Relaxed structures: Fddd TiGe2(111) on R-3m NaN3(11-20)

4 cells of TiGe2(111) on 3 of NaN3(11-20), with [01-1] along [1-100]; the film is strained by +0.5% and −3.8% in the plane and +1.2% along its normal. The learned potential PET-MAD placed the film on the substrate, for up to three pairs of terminations. DFT then relaxed up to 6 Å on each side of the interface, with the rest of the substrate held and the rest of the film rigid, and the same atoms of each slab alone.

The interface (48 Ge, 99 N, 33 Na and 24 Ti atoms), relaxed in r2SCAN+rVV10:
204
Lattice="-2.3007 5.7048 0 -14.1456 -5.7048 0 0 0 44.8" pbc="T T F"
N -13.602 -3.478 6.964
N -12.601 -2.867 6.982
N -7.119 -2.867 6.982
N -11.602 -2.255 7.001
N -6.12 -2.255 7.001
N -10.42 2.227 6.964
N -4.938 2.227 6.964
N -3.938 2.838 6.982
N -2.938 3.45 7.001
Na -10.994 -0.016 7.152
Na -5.512 -0.016 7.152
Na -2.331 5.689 7.152
Na -9.838 -2.862 8.685
Na -6.657 2.843 8.685
Na -1.175 2.843 8.685
N -14.787 -0.499 8.795
N -9.305 -0.499 8.795
N -3.823 -0.499 8.795
N -13.723 -0.01 8.808
N -8.241 -0.01 8.808
N -2.759 -0.01 8.808
N -12.659 0.48 8.827
N -7.177 0.48 8.827
N -1.695 0.48 8.827
N -13.649 -3.297 10.536
N -12.563 -2.854 10.549
N -7.081 -2.854 10.549
N -10.468 2.408 10.536
N -4.986 2.408 10.536
N -3.9 2.851 10.549
N -11.478 -2.413 10.563
N -5.995 -2.413 10.563
Na -10.969 -0.004 10.586
Na -5.486 -0.004 10.586
N -2.814 3.292 10.563
Na -2.305 5.701 10.586
Na -9.814 -2.852 12.351
N -14.799 -0.441 12.351
N -9.316 -0.441 12.351
N -3.834 -0.441 12.351
N -13.705 0 12.351
N -8.223 0 12.351
N -2.741 0 12.351
N -12.612 0.441 12.351
N -7.13 0.441 12.351
N -1.648 0.441 12.351
Na -6.632 2.852 12.351
Na -1.15 2.852 12.351
N -13.648 -3.293 14.127
N -8.166 -3.293 14.127
N -12.555 -2.852 14.127
N -7.073 -2.852 14.127
N -11.461 -2.411 14.127
N -5.979 -2.411 14.127
Na -10.964 0 14.127
Na -5.482 0 14.127
Na 0 0 14.127
N -4.985 2.412 14.127
N -3.891 2.852 14.127
N -2.798 3.293 14.127
Na -9.814 -2.852 15.903
N -14.799 -0.441 15.903
N -9.316 -0.441 15.903
N -3.834 -0.441 15.903
N -13.705 0 15.903
N -8.223 0 15.903
N -2.741 0 15.903
N -12.612 0.441 15.903
N -7.13 0.441 15.903
N -1.648 0.441 15.903
Na -6.632 2.852 15.903
Na -1.15 2.852 15.903
N -13.648 -3.293 17.678
N -8.166 -3.293 17.678
N -12.555 -2.852 17.678
N -7.073 -2.852 17.678
N -11.461 -2.411 17.678
N -5.979 -2.411 17.678
Na -10.964 0 17.678
Na -5.482 0 17.678
Na 0 0 17.678
N -4.985 2.412 17.678
N -3.891 2.852 17.678
N -2.798 3.293 17.678
Na -9.814 -2.852 19.454
N -14.799 -0.441 19.454
N -9.316 -0.441 19.454
N -3.834 -0.441 19.454
N -13.705 0 19.454
N -8.223 0 19.454
N -2.741 0 19.454
N -12.612 0.441 19.454
N -7.13 0.441 19.454
N -1.648 0.441 19.454
Na -6.632 2.852 19.454
Na -1.15 2.852 19.454
N -11.551 -2.296 21.142
N -12.602 -2.812 21.213
Na -5.473 -0.102 21.23
Na -11.033 0.098 21.246
N -4.946 2.295 21.189
N -3.882 2.787 21.21
N -8.29 3.182 21.18
N -2.817 3.279 21.229
N -13.654 -3.327 21.282
N -8.242 -3.158 21.334
N -7.115 -2.841 21.255
Na -2.315 5.683 21.271
Na -6.616 2.631 22.936
Na -10.005 -2.646 23.026
N -3.784 -0.705 23.013
N -2.755 -0.142 23.029
N -13.807 0.061 23.02
N -7.165 0.197 22.996
N -12.816 0.684 22.955
N -14.798 -0.562 23.086
N -9.473 -0.199 23.116
N -8.318 -0.001 23.053
N -1.726 0.419 23.051
Na -1.2 2.783 23.096
N -8.389 3.068 24.476
N -12.702 -2.804 24.631
N -7.222 -2.839 24.622
N -11.817 -2.037 24.568
N -4.959 1.996 24.598
N -4.005 2.68 24.609
N -13.594 -3.56 24.726
Na -5.478 -0.278 24.696
Na -11.223 0.234 24.742
N -3.052 3.359 24.657
N -8.377 -3.032 24.817
Na -2.322 5.589 24.813
Ge -9.016 -2.296 27.027
Ge -13.658 -0.796 27.084
Ge -2.129 0.656 27.131
Ge -6.603 2.035 27.069
Ge -5.429 -1.421 27.733
Ge -10.1 0.012 27.731
Ge -3.044 2.948 27.699
Ge -12.499 -4.264 27.766
Ti -14.633 -2.981 28.224
Ti -7.55 -0.16 28.205
Ti -12.236 1.293 28.241
Ti -5.193 4.134 28.256
Ti -11.768 -1.96 29.06
Ti -4.678 0.903 29.062
Ti -9.386 2.333 29.063
Ti -2.303 5.186 29.06
Ge -9.256 -1.965 29.559
Ge -13.932 -0.547 29.561
Ge -2.142 0.897 29.593
Ge -6.861 2.295 29.558
Ge -13.456 -3.777 30.393
Ge -6.379 -0.931 30.38
Ge -11.067 0.488 30.39
Ge -3.991 3.335 30.379
Ge -10.947 -3.814 30.776
Ge -3.866 -0.963 30.772
Ge -8.556 0.459 30.768
Ge -1.492 3.331 30.781
Ge -8.136 -2.728 31.752
Ge -12.819 -1.305 31.77
Ge -1.055 0.115 31.778
Ge -5.744 1.547 31.758
Ti -10.288 -1.343 32.096
Ti -14.975 0.083 32.099
Ti -3.215 1.505 32.091
Ti -7.906 2.93 32.09
Ti -14.592 -3.163 33.059
Ti -7.519 -0.311 33.059
Ti -12.206 1.116 33.059
Ti -5.133 3.968 33.059
Ge -12.065 -3.205 33.359
Ge -4.992 -0.352 33.359
Ge -9.679 1.074 33.359
Ge -2.606 3.926 33.359
Ge -9.254 -2.148 34.373
Ge -13.941 -0.722 34.373
Ge -2.181 0.704 34.373
Ge -6.868 2.13 34.373
Ge -13.798 -5.004 34.747
Ge -6.725 -2.152 34.747
Ge -11.412 -0.726 34.747
Ge -4.339 2.127 34.747
Ge -10.968 -3.974 35.554
Ge -3.895 -1.121 35.554
Ge -8.582 0.305 35.554
Ge -1.51 3.157 35.554
Ti -13.124 -2.579 36.072
Ti -6.051 0.274 36.072
Ti -10.738 1.7 36.072
Ti -3.665 4.553 36.072
Ti -10.285 -1.531 36.926
Ti -14.971 -0.105 36.926
Ti -3.212 1.321 36.926
Ti -7.899 2.748 36.926
Ge -7.742 -1.711 37.381
Ge -12.429 -0.284 37.381
Ge -0.67 1.142 37.381
Ge -5.356 2.568 37.381
Ge -11.241 -3.713 38.032
Ge -4.168 -0.86 38.032
Ge -8.855 0.566 38.032
Ge -1.782 3.418 38.032

The strained slab of Fddd TiGe2(111) alone (48 Ge and 24 Ti atoms), relaxed in r2SCAN+rVV10:
72
Lattice="-2.3007 5.7048 0 -14.1456 -5.7048 0 0 0 24" pbc="T T F"
Ge -8.961 -2.154 6.536
Ge -13.647 -0.728 6.536
Ge -1.888 0.698 6.536
Ge -6.575 2.124 6.536
Ge -12.409 -4.159 7.141
Ge -5.336 -1.306 7.141
Ge -10.023 0.12 7.141
Ge -2.95 2.973 7.141
Ti -14.54 -2.916 7.666
Ti -7.467 -0.064 7.666
Ti -12.154 1.362 7.666
Ti -5.081 4.215 7.666
Ti -11.662 -1.878 8.496
Ti -4.589 0.975 8.496
Ti -9.276 2.401 8.496
Ti -2.203 5.253 8.496
Ge -9.137 -1.89 9.002
Ge -13.824 -0.464 9.002
Ge -2.065 0.963 9.002
Ge -6.751 2.389 9.002
Ge -13.35 -3.713 9.81
Ge -6.277 -0.861 9.81
Ge -10.964 0.566 9.81
Ge -3.891 3.418 9.81
Ge -10.845 -3.74 10.202
Ge -3.772 -0.888 10.202
Ge -8.459 0.538 10.202
Ge -1.386 3.391 10.202
Ge -8.032 -2.66 11.195
Ge -12.719 -1.234 11.195
Ge -0.96 0.193 11.195
Ge -5.646 1.619 11.195
Ti -10.193 -1.273 11.52
Ti -14.88 0.154 11.52
Ti -3.12 1.58 11.52
Ti -7.807 3.006 11.52
Ti -14.5 -3.089 12.487
Ti -7.427 -0.237 12.487
Ti -12.114 1.19 12.487
Ti -5.041 4.042 12.487
Ge -11.972 -3.131 12.788
Ge -4.9 -0.278 12.788
Ge -9.586 1.148 12.788
Ge -2.514 4 12.788
Ge -9.162 -2.074 13.801
Ge -13.848 -0.648 13.801
Ge -2.089 0.778 13.801
Ge -6.776 2.204 13.801
Ge -13.705 -4.931 14.176
Ge -6.632 -2.078 14.176
Ge -11.319 -0.652 14.176
Ge -4.246 2.201 14.176
Ge -10.876 -3.9 14.983
Ge -3.803 -1.047 14.983
Ge -8.49 0.379 14.983
Ge -1.417 3.231 14.983
Ti -13.032 -2.505 15.501
Ti -5.959 0.348 15.501
Ti -10.646 1.774 15.501
Ti -3.573 4.627 15.501
Ti -10.192 -1.457 16.355
Ti -14.879 -0.031 16.355
Ti -3.119 1.395 16.355
Ti -7.806 2.822 16.355
Ge -7.65 -1.637 16.809
Ge -12.337 -0.21 16.809
Ge -0.577 1.216 16.809
Ge -5.264 2.642 16.809
Ge -11.148 -3.639 17.46
Ge -4.076 -0.786 17.46
Ge -8.762 0.64 17.46
Ge -1.69 3.492 17.46
